Relaxed structures: amorphous Ge21Se44Te35

A learned potential made each cell by melting and quenching, and DFT then relaxed it at 0 K.

A cell of the glass, with its volume free (Ge21Se44Te35), relaxed in r2SCAN+rVV10:
100
Lattice="14.9526 0 0 0 14.9526 0 0 0 14.9526" pbc="T T T"
Se 12.02 12.684 0.03
Te 8.732 0.551 0.174
Ge 0.06 5.969 0.488
Se 12.823 5.246 0.804
Se 7.56 4.128 0.933
Te 8.234 12.908 0.988
Te 14.375 1.061 1.076
Ge 3.321 11.152 1.098
Se 1.755 4.456 1.192
Se 4.589 13.152 1.297
Ge 13.292 8.798 1.524
Se 8.969 5.789 1.836
Se 0.505 7.891 1.833
Te 4.621 8.987 1.79
Te 10.942 11.552 2.21
Ge 0.52 2.929 2.536
Se 13.465 10.957 2.471
Se 6.408 0.91 2.636
Se 1.558 11.16 2.707
Se 11.75 7.419 2.78
Te 8.194 9.406 2.834
Ge 7.871 2.775 2.86
Se 10.225 2.507 3.085
Te 13.972 14.458 3.275
Ge 7.642 13.909 3.366
Se 2.412 1.885 3.609
Se 13.72 4.04 3.739
Te 1.574 13.511 3.698
Ge 8.168 5.826 4.144
Te 10.604 9.212 4.269
Se 5.986 12.515 4.294
Se 6.685 4.034 4.487
Te 6.921 8.018 4.82
Te 9.587 14.317 5.082
Se 2.177 5.279 5.326
Se 3.786 10.234 5.336
Ge 10.132 2.987 5.407
Te 4.921 0.271 5.663
Ge 2.383 2.969 5.722
Se 9.952 5.349 5.723
Ge 13.831 3.418 6.031
Te 14.63 11.665 5.963
Se 8.507 1.349 6.233
Se 11.928 2.178 6.72
Se 0.946 8.302 6.771
Se 4.328 2.432 6.941
Te 12.864 9.652 6.897
Te 6.988 11.911 6.948
Se 0.578 2.058 6.952
Ge 4.412 11.765 7.085
Ge 3.18 8.947 7.209
Te 10.708 11.323 7.168
Se 3.326 13.847 7.15
Se 13.68 5.423 7.329
Ge 1.032 5.989 7.27
Se 4.746 7.175 7.442
Te 13.905 13.584 7.76
Te 9.279 8.233 8.43
Se 3.37 10.625 8.891
Se 6.591 0.526 9.415
Ge 4.244 6.347 9.609
Te 1.79 5.491 9.71
Se 5.787 4.561 9.775
Se 8.932 6.231 9.936
Te 7.026 11.587 9.885
Te 11.171 11.819 9.913
Te 0.56 13.453 10.016
Te 8.623 14.025 10.101
Te 11.245 5.148 10.174
Te 13.072 7.842 10.205
Ge 9.205 10.094 10.277
Te 12.855 0.55 10.543
Te 14.596 2.695 10.555
Te 0.344 9.499 10.586
Se 3.308 1.413 10.865
Se 4.613 8.292 10.958
Te 10.294 1.664 11.133
Ge 5.529 0.819 11.498
Se 14.408 11.702 11.521
Ge 5.714 4.426 12.144
Ge 13.283 7.081 12.688
Se 5.597 13.731 12.683
Se 6.746 2.426 12.835
Ge 2.686 2.473 12.878
Se 3.51 4.738 12.948
Te 9.217 9.317 12.888
Se 0.32 2.762 13.014
Te 11.746 5.027 13.034
Te 10.261 12.417 13.037
Ge 5.601 7.889 13.08
Se 7.11 6.08 13.167
Se 0.587 6.561 13.195
Te 11.035 0.214 13.504
Se 6.782 9.926 13.487
Te 2.578 10.766 13.591
Se 1.764 13.217 13.599
Te 12.692 9.278 13.959
Ge 3.823 14.169 14.233
Se 3.757 7.849 14.638
Se 3.54 1.491 14.863

A cell of the glass, with its volume free (Ge21Se44Te35), relaxed in r2SCAN+rVV10:
100
Lattice="14.9147 0 0 0 14.9147 0 0 0 14.9147" pbc="T T T"
Ge 11.27 4.595 0.161
Te 6.817 0.194 0.283
Se 10.478 9.412 0.445
Se 12.663 2.711 0.612
Te 1.172 0.265 1.492
Te 7.415 7.109 1.483
Te 1.455 7.916 1.529
Te 12.772 9.861 1.453
Te 14.002 13.44 1.612
Ge 4.014 4.824 1.928
Te 6.232 3.39 1.989
Ge 9.93 7.663 1.964
Se 6.666 11.193 1.986
Se 9.984 13.055 1.962
Ge 7.613 13.37 2.101
Se 11.481 5.849 2.166
Se 2.055 3.591 2.528
Te 9.783 2.195 2.861
Te 2.929 11.473 3.031
Se 7.459 5.245 3.286
Se 13.001 0.106 3.419
Te 4.509 0.915 3.386
Te 0.678 9.744 3.408
Ge 10.649 14.752 3.483
Te 3.993 6.755 3.713
Te 2.271 13.99 4.01
Te 6.687 14.436 4.352
Ge 2.245 4.958 4.463
Te 10.159 8.112 4.536
Se 12.798 11.51 4.671
Se 8.964 10.342 4.768
Se 0.097 5.814 4.854
Te 8.233 2.591 5.142
Se 12.017 4.631 5.395
Ge 10.692 11.692 5.766
Te 9.799 14.14 5.905
Te 2.572 8.971 6.078
Se 3.219 3.644 6.176
Ge 9.983 3.994 6.458
Ge 0.678 7.279 6.627
Te 6.179 11.165 6.562
Ge 13.479 10.646 6.81
Se 13.452 8.261 6.888
Se 6.414 8.677 7.247
Se 14.702 2.673 7.302
Se 9.107 5.991 7.44
Se 0.643 11.683 7.419
Ge 12.756 3.984 7.587
Te 14.857 14.145 7.64
Te 6.271 2.667 7.683
Se 11.415 10.969 7.939
Se 4.951 14.223 7.929
Ge 1.703 3.925 7.973
Se 10.944 2.535 8.095
Te 4.133 8.569 8.435
Te 4.296 11.71 8.546
Se 1.243 6.152 8.669
Te 6.146 5.127 8.895
Se 7.912 1.48 9.242
Se 12.786 5.702 9.213
Se 8.33 12.576 9.163
Ge 10.404 5.918 9.452
Ge 6.704 14.342 9.497
Se 11.722 14.334 9.493
Se 2.655 2.628 9.694
Se 0.504 14.729 9.991
Te 13.732 9.5 10.222
Se 10.261 8.119 10.33
Ge 4.346 4.176 10.477
Te 7.732 8.109 10.662
Ge 9.995 13.223 10.743
Se 9.391 4.239 10.79
Te 1.854 9.19 11.118
Se 12.834 2.546 11.538
Se 3.011 5.878 11.467
Te 13.196 14.822 11.496
Se 5.542 14.112 11.561
Se 4.541 9.599 11.696
Te 1.575 11.843 11.829
Se 10.678 11.331 11.955
Te 13.349 11.523 12.049
Se 9.324 0.095 12.169
Se 5.578 3.148 12.219
Ge 9.386 5.456 12.799
Ge 7.425 13.879 12.993
Se 7.756 7.18 13.078
Te 3.425 2.039 13.178
Ge 2.464 4.465 13.323
Se 11.666 6.076 13.268
Se 7.761 11.584 13.359
Ge 14.032 2.802 13.583
Se 0.575 0.962 13.693
Se 0.197 4.921 13.793
Te 4.856 9.068 14.153
Se 9.086 3.837 14.515
Te 14.478 8.722 14.492
Te 1.85 11.61 14.58
Se 3.8 5.847 14.731
Ge 5.77 11.419 14.688
Te 3.995 13.389 14.745

A cell of the glass, with its volume free (Ge21Se44Te35), relaxed in r2SCAN+rVV10:
100
Lattice="14.8192 0 0 0 14.8192 0 0 0 14.8192" pbc="T T T"
Te 3.553 8.113 0.009
Ge 9.785 7.405 0.211
Se 7.088 11.665 0.239
Se 12.94 10.853 0.255
Ge 9.095 10.409 0.552
Te 4.181 5.413 0.687
Te 5.185 14.496 0.734
Se 11.949 6.773 1.002
Se 1.67 12.658 1.061
Se 1.03 1.613 1.166
Se 1.136 8.159 1.193
Te 10.911 12.18 1.231
Se 8.477 8.475 1.847
Te 4.259 2.025 1.909
Te 6.637 5.5 1.938
Ge 14.39 11.8 1.862
Te 10.249 1.673 2.324
Te 7.039 2.523 2.314
Te 4.022 10.337 2.479
Ge 0.898 14.442 2.465
Se 10.985 5.389 2.682
Te 14.68 3.207 2.781
Se 13.438 13.805 2.759
Ge 1.706 9.168 3.228
Te 9.416 14.196 3.597
Se 5.553 8.534 3.665
Te 6.688 14.762 3.657
Se 11.469 9.092 3.892
Se 0.021 10.655 3.9
Se 14.17 6.411 4.036
Ge 11.877 6.82 4.385
Se 8.361 11.131 4.369
Se 1.738 3.472 4.511
Se 2.153 14.415 4.482
Se 4.511 11.877 4.588
Ge 6.207 10.323 5.089
Te 10.584 3.153 5.223
Te 7.842 3.783 5.246
Se 7.96 7.416 5.195
Se 2.439 7.955 5.179
Ge 9.566 9.284 5.274
Ge 1.119 1.439 5.583
Se 13.567 1.218 5.772
Te 4.701 3.136 5.893
Ge 0.294 7.34 6.01
Se 11.282 6.222 6.599
Se 13.94 9.263 6.768
Te 7.298 1.606 6.871
Te 6.805 13.033 7.231
Te 10.101 1.212 7.354
Se 7.346 7.202 7.414
Se 10.228 9.926 7.482
Se 0.26 5.614 7.648
Ge 11.956 8.28 7.592
Se 13.829 12.816 7.574
Te 4.293 14.08 7.636
Se 4.052 6.791 7.842
Te 6.489 10.129 7.759
Ge 14.231 0.307 7.882
Se 1.657 1.121 7.891
Ge 4.692 4.485 8.093
Te 3.768 10.208 8.499
Ge 2.161 5.993 9.03
Te 7.009 4.325 9.36
Se 12.931 1.344 9.591
Se 3.004 3.885 9.676
Se 12.245 7.425 9.781
Ge 14.04 12.073 9.817
Te 3.929 12.473 10.016
Se 0.481 10.079 10.059
Te 9.741 14.599 10.081
Te 5.866 1.856 10.252
Te 9.024 7.064 10.623
Se 13.893 4.734 10.933
Te 11.795 11.352 10.941
Se 2.027 7.379 10.98
Ge 13.265 9.232 10.959
Te 10.015 2.564 11.086
Se 0.621 13.485 11.09
Te 7.243 13.874 11.149
Se 7.607 11.206 11.235
Te 6.423 6.548 11.347
Ge 13.958 0.407 11.55
Ge 0.212 6.43 12.159
Te 10.515 5.387 12.355
Se 0.829 1.749 12.513
Te 4.986 2.635 12.786
Te 3.726 11.318 12.941
Te 4.072 14.79 12.92
Ge 14.276 3.582 12.986
Se 13.693 8.18 13.045
Ge 6.191 10.617 13.066
Se 12.314 14.475 13.079
Ge 11.025 1.639 13.312
Se 6.289 8.278 13.525
Se 9.922 9.214 13.466
Se 0.766 5.193 14.131
Se 8.758 5.373 14.3
Se 12.343 3.342 14.378
Te 8.876 1.126 14.667

A cell of the glass, with its volume free (Ge21Se44Te35), relaxed in r2SCAN+rVV10:
100
Lattice="14.8491 0 0 0 14.8491 0 0 0 14.8491" pbc="T T T"
Se 14.137 3.495 0.196
Se 11.126 5.686 0.189
Se 2.347 5.704 0.352
Se 2.171 12.646 0.4
Te 7.757 7.901 0.616
Ge 1.999 10.263 0.645
Se 14.505 9.854 0.678
Te 6.755 2.768 0.829
Te 5.3 6.667 0.846
Te 4.769 0.697 1.001
Ge 0.075 5.576 1.147
Ge 0.982 2.105 1.151
Se 14.432 0.303 1.93
Te 8.652 11.276 2.222
Te 11.405 11.502 2.278
Ge 10.381 5.833 2.432
Ge 1.187 13.486 2.43
Se 2.812 8.964 2.489
Se 5.067 12.12 2.587
Se 2.255 3.246 2.842
Se 9.753 3.585 2.914
Se 8.753 7.468 2.909
Se 12.069 9.263 3.305
Te 7.35 0.605 3.525
Te 5.703 4.781 3.529
Se 0.197 11.697 3.622
Te 0.384 4.799 3.653
Te 9.955 14.558 3.664
Ge 4.276 10.269 3.837
Se 12.118 6.112 4.076
Se 2.563 14.376 4.213
Ge 6.318 13.163 4.362
Te 4.26 6.794 4.716
Se 5.949 8.795 4.697
Ge 11.2 4.003 4.764
Se 12.79 2.284 5.001
Te 8.082 11.377 4.968
Ge 1.704 12.44 5.317
Ge 12.022 9.684 5.635
Se 3.252 10.758 5.928
Te 11.042 0.698 5.971
Se 11.659 11.989 5.963
Te 14.438 8.894 6.14
Se 5.089 13.958 6.266
Te 5.667 4.415 6.453
Se 10.234 8.392 6.5
Se 9.822 4.433 6.651
Te 1.539 1.924 7.043
Se 0.243 12.789 7.141
Te 7.16 2.345 7.658
Te 13.813 4.905 7.664
Te 2.412 5.929 7.865
Te 6.926 13.153 7.921
Se 7.135 9.342 8.202
Ge 9.496 9.703 8.327
Te 10.65 12.048 8.32
Ge 0.782 14.7 8.416
Te 11.47 3.696 8.504
Te 7.236 6.795 8.834
Te 14.144 9.085 8.862
Te 5.041 1.114 9.027
Ge 1.97 3.577 9.047
Te 12.519 6.838 9.233
Se 13.394 14.732 9.366
Te 1.991 7.667 9.921
Te 5.555 11.887 9.906
Se 4.093 3.169 10.198
Te 8.381 4.057 10.231
Se 2.349 14.45 10.19
Se 10.287 8.968 10.474
Se 10.567 0.568 10.917
Ge 8.435 7.559 11.008
Te 1.364 12.371 11.249
Se 8.897 12.473 11.208
Se 13.19 3.771 11.254
Te 0.848 3.369 11.388
Ge 13.914 13.53 11.374
Se 3.687 6.471 11.645
Se 7.18 2.384 11.802
Se 12.7 11.523 11.85
Te 5.467 13.922 11.876
Se 9.369 5.67 12.069
Se 6.734 8.84 12.133
Ge 12.242 1.77 12.157
Se 14.798 7.245 12.583
Ge 9.115 1.33 12.697
Ge 7.706 10.95 12.65
Ge 10.664 12.229 12.842
Se 13.894 0.303 13.111
Ge 2.206 7.19 13.342
Se 3.083 9.424 13.553
Se 5.786 12.017 13.608
Se 10.721 2.76 13.716
Te 5.777 4.575 13.924
Se 9.583 10.462 14.05
Te 2.739 1.387 14.182
Se 8.481 14.553 14.346
Se 11.689 7.923 14.65
Te 10.935 14.072 14.68
Ge 14.041 7.638 14.811

A cell of the glass, with its volume free (Ge21Se44Te35), relaxed in r2SCAN+rVV10:
100
Lattice="14.9393 0 0 0 14.9393 0 0 0 14.9393" pbc="T T T"
Se 3.831 11.702 0.134
Se 4.481 2.465 0.253
Te 10.738 11.22 0.556
Se 10.651 2.252 0.845
Se 12.78 3.311 0.755
Se 13.423 12.215 0.754
Se 3.213 8.167 0.924
Te 7.777 10.639 0.959
Se 6.4 5.481 1.303
Ge 5.571 7.767 1.276
Ge 3.035 0.903 1.398
Te 12.906 14.422 1.827
Ge 4.596 4.142 1.925
Se 2.534 5.369 2.005
Te 8.654 14.547 2.161
Se 4.665 14.442 2.433
Te 14.284 9.75 2.453
Se 1.183 1.736 2.644
Ge 11.668 9.876 2.588
Se 6.651 8.761 3.016
Te 14.559 7.04 3.135
Te 7.238 12.39 3.086
Se 10.682 7.829 3.25
Se 1.141 13.153 3.273
Ge 2.136 3.618 3.64
Te 8.997 4.258 3.6
Ge 3.337 13.411 4.115
Se 4.437 3.386 4.196
Te 11.573 3.802 4.242
Se 10.758 11.417 4.261
Se 4.021 11.196 4.613
Ge 12.518 7.296 4.707
Te 12.543 13.822 4.668
Te 9.979 0.351 5.089
Se 0.494 4.223 5.204
Te 7.763 2.262 5.261
Se 2.996 7.332 5.276
Ge 0.773 14.137 5.426
Se 14.044 0.884 5.456
Se 2.968 14.818 6.017
Se 11.911 5.49 6.117
Se 9.275 8.839 6.289
Se 13.184 8.967 6.286
Ge 11.188 10.202 6.275
Se 6.995 13.066 6.349
Ge 1.9 5.645 6.514
Ge 5.318 11.359 6.597
Se 6.174 9.119 6.706
Te 14.844 12.128 6.813
Ge 4.179 8.012 7.264
Se 3.292 4.087 7.514
Te 8.581 3.011 7.768
Te 10.774 1.215 7.918
Se 0.592 6.978 7.979
Se 11.237 11.576 8.216
Se 2.731 9.591 8.366
Te 9.842 7.698 8.479
Te 4.961 5.83 8.557
Te 6.381 14.194 8.576
Se 14.098 3.528 8.678
Te 4.185 11.674 8.904
Se 0.561 13.306 8.928
Ge 10.094 10.005 9.638
Ge 14.93 5.494 9.722
Se 2.225 1.19 9.841
Te 13.402 14.659 9.754
Se 14.678 9.949 9.968
Ge 14.901 1.799 10.127
Se 7.911 10.795 10.204
Te 8.377 13.325 10.283
Te 11.296 2.461 10.497
Se 12.914 6.436 10.671
Te 9.162 5.167 10.782
Te 7.05 7.045 10.783
Te 5.559 3.257 11.068
Se 1.896 5.357 11.099
Ge 13.268 8.707 11.404
Ge 3.336 2.072 11.806
Se 3.209 9.277 11.828
Se 11.089 9.613 11.767
Ge 1.025 10.24 11.96
Te 9.382 1.349 12.19
Se 1.053 12.592 12.228
Te 4.694 14.749 12.314
Se 14.512 2.314 12.406
Te 5.489 5.646 12.592
Ge 1.501 3.658 12.771
Se 14.466 9.066 13.436
Te 9.25 4.452 13.491
Ge 2.906 13.277 13.549
Te 12.75 4.849 13.594
Te 7.875 12.373 13.554
Se 6.16 8.553 13.952
Ge 3.966 9.545 14.057
Te 11.051 0.269 14.203
Se 9.401 6.756 14.619
Te 11.95 7.27 14.677
Te 7.071 14.715 14.788
Se 1.583 14.823 14.769
Te 0.494 5.031 14.902

A cell of the glass, with its volume free (Ge21Se44Te35), relaxed in r2SCAN+rVV10:
100
Lattice="14.9844 0 0 0 14.9844 0 0 0 14.9844" pbc="T T T"
Ge 5.9 13.055 0.164
Se 5.988 10.67 0.398
Se 3.711 13.939 0.472
Te 14.147 8.194 0.598
Se 10.006 7.676 0.723
Se 4.318 4.308 0.885
Se 3.277 7.857 0.886
Te 13.516 1.607 1.048
Ge 3.766 10.198 1.198
Ge 7.843 6.906 1.335
Se 0.553 4.898 1.408
Te 12.7 13.943 1.419
Te 0.078 12.712 1.808
Te 9.758 10.872 1.85
Se 8.089 4.675 2.072
Te 9.259 13.573 2.149
Se 6.749 13.944 2.192
Se 11.586 2.679 2.305
Ge 2.463 3.83 2.304
Se 2.259 1.491 2.747
Ge 5.837 4.496 2.734
Se 12.288 6.161 3.231
Te 6.805 8.264 3.252
Ge 14.479 5.28 3.521
Se 5.987 2.348 3.719
Te 3.133 10.234 3.733
Se 5.195 6.366 4.089
Se 10.114 9.775 4.155
Se 2.987 12.717 4.302
Ge 3.752 2.202 4.456
Ge 12.367 2.6 4.553
Se 2.936 4.458 4.599
Te 12.613 10.173 4.643
Te 0.492 13.085 4.578
Se 0.453 7.149 4.655
Se 14.561 3.374 4.927
Ge 13.105 7.644 4.919
Se 8.764 0.997 5.204
Se 12.623 0.329 5.341
Se 10.602 3.745 5.631
Se 6.238 13.515 5.554
Ge 10.553 0.037 6.478
Se 3.528 1.051 6.487
Se 10.247 12.647 6.454
Te 1.207 9.837 6.625
Te 7.163 10.004 6.762
Ge 7.9 12.524 6.934
Ge 5.771 0.364 6.986
Se 7.569 1.976 6.959
Se 12.307 7.199 7.137
Ge 11.593 4.918 7.405
Se 6.319 6.673 7.784
Se 14.813 0.601 7.872
Te 1.31 12.26 7.967
Te 8.686 7.437 8.205
Te 3.07 8.494 8.249
Te 4.84 10.647 8.27
Se 13.436 3.938 8.511
Te 13.604 12.65 8.614
Se 10.714 0.988 8.667
Te 9.516 4.875 8.948
Ge 12.978 1.672 9.019
Te 1.453 5.419 9.075
Se 7.942 13.591 9.059
Te 13.47 9.949 9.211
Te 5.512 14.292 9.337
Te 1.566 0.865 9.754
Te 5.322 6.931 10.168
Te 3.807 4.655 10.256
Se 13.087 6.907 10.462
Te 10.991 10.082 10.619
Te 10.876 12.819 10.659
Se 7.891 1.579 10.969
Te 6.55 10.445 11.027
Ge 0.284 6.354 11.244
Se 12.998 1.307 11.391
Te 2.976 12.854 11.398
Ge 0.025 0.075 11.735
Se 9.805 6.851 11.938
Te 1.784 8.355 11.94
Te 9.837 2.99 11.969
Se 4.313 10.848 12.313
Te 14.573 12.582 12.497
Se 4.416 1.697 12.617
Ge 12.081 7.048 12.602
Ge 6.665 1.033 12.946
Se 0.11 4.628 12.899
Te 8.637 10.631 13.006
Se 6.964 13.652 13.094
Te 11.981 13.152 13.207
Ge 3.192 14.755 13.29
Se 1.173 1.059 13.598
Te 12.672 4.774 13.735
Ge 8.808 8.124 13.664
Se 12.676 9.107 13.707
Se 6.728 7.115 14.211
Te 9.878 1.616 14.35
Ge 1.488 8.691 14.512
Se 2.083 11.014 14.671
Se 7.45 2.229 14.816
